Relaxed structures: Im-3m W(110) on Fm-3m Ir(110)

3 cells of W(110) on 2 of Ir(110), with [1-1-1] along [1-10]; the film is strained by −0.9% and −0.9% in the plane and +0.9% along its normal. The learned potential PET-MAD placed the film on the substrate, for up to three pairs of terminations. DFT then relaxed up to 6 Å on each side of the interface, with the rest of the substrate held and the rest of the film rigid, and the same atoms of each slab alone.

The strained slab of Im-3m W(110) alone (W18), relaxed in r2SCAN+rVV10:
18
Lattice="2.71 0 0 0 7.6652 0 0 0 25.6" pbc="T T F"
W 0.906 0.607 7.249
W 1.809 3.162 7.249
W 0.003 5.717 7.249
W 0.002 1.885 9.421
W 0.906 4.44 9.421
W 1.809 6.995 9.421
W 0.905 0.608 11.689
W 1.809 3.163 11.689
W 0.002 5.718 11.689
W 0.002 1.886 13.929
W 0.905 4.441 13.929
W 1.808 6.996 13.929
W 0.907 0.607 16.171
W 1.81 3.162 16.171
W 0.004 5.717 16.171
W 0.004 1.882 18.343
W 0.908 4.437 18.343
W 1.811 6.992 18.343
